Relaxed structures: Im-3m Na(110) on P6/mmm FeSn(10-10)

4 cells of Na(110) on 2 of FeSn(10-10), with [1-1-1] along [1-213]; the film is strained by +0.1% and −4.3% in the plane and +1.5% along its normal. The learned potential PET-MAD placed the film on the substrate, for up to three pairs of terminations. DFT then relaxed up to 6 Å on each side of the interface, with the rest of the substrate held and the rest of the film rigid, and the same atoms of each slab alone.

The interface (18 Fe, 16 Na and 18 Sn atoms), relaxed in r2SCAN+rVV10:
52
Lattice="4.4801 5.2901 0 -4.4801 5.2901 0 0 0 38.4" pbc="T T F"
Fe 0 0 7.578
Sn 0 2.645 7.578
Fe 0 5.29 7.578
Sn 0 7.935 7.578
Sn -2.24 5.29 9.105
Sn 2.24 5.29 9.105
Fe 0 1.322 9.869
Fe 0 3.968 9.869
Fe 0 6.613 9.869
Fe 0 9.258 9.869
Sn -2.24 2.645 10.632
Sn 2.24 2.645 10.632
Sn 0 0 12.159
Fe 0 2.645 12.159
Sn 0 5.29 12.159
Fe 0 7.935 12.159
Sn -2.24 2.645 13.686
Sn 2.24 2.645 13.686
Fe 0 1.322 14.45
Fe 0 3.968 14.45
Fe 0 6.613 14.45
Fe 0 9.258 14.45
Sn -2.24 5.287 15.231
Sn 2.24 5.293 15.231
Fe 0 0 16.748
Sn 0.022 2.642 16.74
Fe 0 5.29 16.747
Sn -0.022 7.937 16.741
Sn -2.241 5.283 18.356
Sn 2.24 5.297 18.356
Fe 0.012 1.293 19.018
Fe 0.011 4 18.998
Fe -0.011 6.579 19.002
Fe -0.012 9.287 19.018
Sn -2.24 2.646 19.88
Sn 2.241 2.645 19.886
Na -2.737 5.258 21.616
Na 2.744 5.334 21.616
Na 0.043 3.209 22.05
Na -0.039 7.412 22.068
Na -2.154 2.713 24.832
Na 3.476 4.127 24.933
Na -3.174 6.707 24.904
Na 0.115 5.342 24.988
Na 0.71 3.413 27.871
Na -2.65 4.736 27.871
Na 2.95 6.058 27.871
Na -0.41 7.381 27.871
Na -2.078 2.754 30.808
Na 0.163 5.399 30.808
Na -3.198 6.721 30.808
Na -0.958 9.366 30.808

The slab of P6/mmm FeSn(10-10) alone (18 Fe and 18 Sn atoms), relaxed in r2SCAN+rVV10:
36
Lattice="4.4801 5.2901 0 -4.4801 5.2901 0 0 0 25.6" pbc="T T F"
Fe 0 0 6.691
Sn 0 2.645 6.691
Fe 0 5.29 6.691
Sn 0 7.935 6.691
Sn -2.24 5.29 8.219
Sn 2.24 5.29 8.219
Fe 0 1.322 8.982
Fe 0 3.968 8.982
Fe 0 6.613 8.982
Fe 0 9.258 8.982
Sn -2.24 2.645 9.746
Sn 2.24 2.645 9.746
Sn 0 0 11.273
Fe 0 2.645 11.273
Sn 0 5.29 11.273
Fe 0 7.935 11.273
Sn -2.24 2.645 12.8
Sn 2.24 2.645 12.8
Fe 0 1.322 13.564
Fe 0 3.968 13.564
Fe 0 6.613 13.564
Fe 0 9.258 13.564
Sn -2.24 5.29 14.359
Sn 2.24 5.29 14.359
Sn 0 2.645 15.83
Sn 0 7.935 15.83
Fe 0 0 15.887
Fe 0 5.29 15.887
Sn -2.24 5.29 17.503
Sn 2.24 5.29 17.503
Fe 0 1.334 18.117
Fe 0 3.956 18.117
Fe 0 6.624 18.117
Fe 0 9.246 18.117
Sn -2.24 2.645 18.931
Sn 2.24 2.645 18.931

The strained slab of Im-3m Na(110) alone (16 Na atoms), relaxed in r2SCAN+rVV10:
16
Lattice="4.4801 5.2901 0 -4.4801 5.2901 0 0 0 22.4" pbc="T T F"
Na 0.723 3.424 6.896
Na -2.637 4.746 6.896
Na 2.963 6.069 6.896
Na -0.397 7.391 6.896
Na -2.087 2.76 9.691
Na 0.153 5.405 9.691
Na -3.207 6.728 9.691
Na -0.967 9.373 9.691
Na 0.71 3.421 12.681
Na -2.65 4.743 12.681
Na 2.95 6.066 12.681
Na -0.41 7.388 12.681
Na -2.078 2.761 15.618
Na 0.162 5.406 15.618
Na -3.198 6.729 15.618
Na -0.958 9.374 15.618

The interface (18 Fe, 16 Na and 18 Sn atoms), relaxed in r2SCAN+rVV10:
52
Lattice="4.4801 5.2901 0 -4.4801 5.2901 0 0 0 38.4" pbc="T T F"
Sn -2.24 5.29 7.332
Sn 2.24 5.29 7.332
Fe 0 1.322 8.095
Fe 0 3.968 8.095
Fe 0 6.613 8.095
Fe 0 9.258 8.095
Sn -2.24 2.645 8.859
Sn 2.24 2.645 8.859
Sn 0 0 10.386
Fe 0 2.645 10.386
Sn 0 5.29 10.386
Fe 0 7.935 10.386
Sn -2.24 2.645 11.913
Sn 2.24 2.645 11.913
Fe 0 1.322 12.677
Fe 0 3.968 12.677
Fe 0 6.613 12.677
Fe 0 9.258 12.677
Sn -2.24 5.29 13.44
Sn 2.24 5.29 13.44
Fe -0.001 0.001 14.945
Fe 0 5.291 14.946
Sn 0.001 2.647 14.984
Sn -0.003 7.936 14.985
Sn -2.241 5.298 16.494
Sn 2.239 5.291 16.498
Fe 0.002 1.313 17.251
Fe -0.004 3.98 17.255
Fe -0.005 6.602 17.253
Fe 0.001 9.271 17.253
Sn 2.239 2.662 18.146
Sn 2.24 7.93 18.12
Fe -0.017 2.642 19.358
Fe 0.019 7.937 19.353
Sn -4.415 5.294 19.65
Sn -0.079 5.287 19.654
Na 2.187 6.535 21.514
Na -2.189 7.146 21.473
Na -0.371 3.966 22.422
Na 0.365 9.503 22.469
Na 0.04 1.482 25.045
Na 2.263 4.154 25.075
Na -1.186 5.604 25.204
Na 1.289 8.001 25.229
Na -0.543 3.485 28.062
Na -3.903 4.808 28.062
Na 1.698 6.13 28.062
Na -1.663 7.453 28.062
Na 0.03 1.503 31
Na 2.27 4.148 31
Na -1.09 5.471 31
Na 1.15 8.116 31

The slab of P6/mmm FeSn(10-10) alone (18 Fe and 18 Sn atoms), relaxed in r2SCAN+rVV10:
36
Lattice="4.4801 5.2901 0 -4.4801 5.2901 0 0 0 25.6" pbc="T T F"
Sn -2.24 5.29 6.691
Sn 2.24 5.29 6.691
Fe 0 1.322 7.455
Fe 0 3.968 7.455
Fe 0 6.613 7.455
Fe 0 9.258 7.455
Sn -2.24 2.645 8.219
Sn 2.24 2.645 8.219
Sn 0 0 9.746
Fe 0 2.645 9.746
Sn 0 5.29 9.746
Fe 0 7.935 9.746
Sn -2.24 2.645 11.273
Sn 2.24 2.645 11.273
Fe 0 1.322 12.036
Fe 0 3.968 12.036
Fe 0 6.613 12.036
Fe 0 9.258 12.036
Sn -2.24 5.29 12.8
Sn 2.24 5.29 12.8
Sn 0 2.643 14.337
Fe 0 5.288 14.316
Sn 0 7.933 14.337
Fe 0 10.578 14.316
Sn -2.24 5.286 15.869
Sn 2.24 5.286 15.869
Fe 0 1.309 16.61
Fe 0 3.974 16.61
Fe 0 6.599 16.61
Fe 0 9.264 16.61
Sn -2.24 7.931 17.52
Sn 2.24 7.931 17.52
Fe 0 2.641 18.71
Fe 0 7.931 18.71
Sn 0.001 5.286 19.009
Sn 0 10.576 19.009
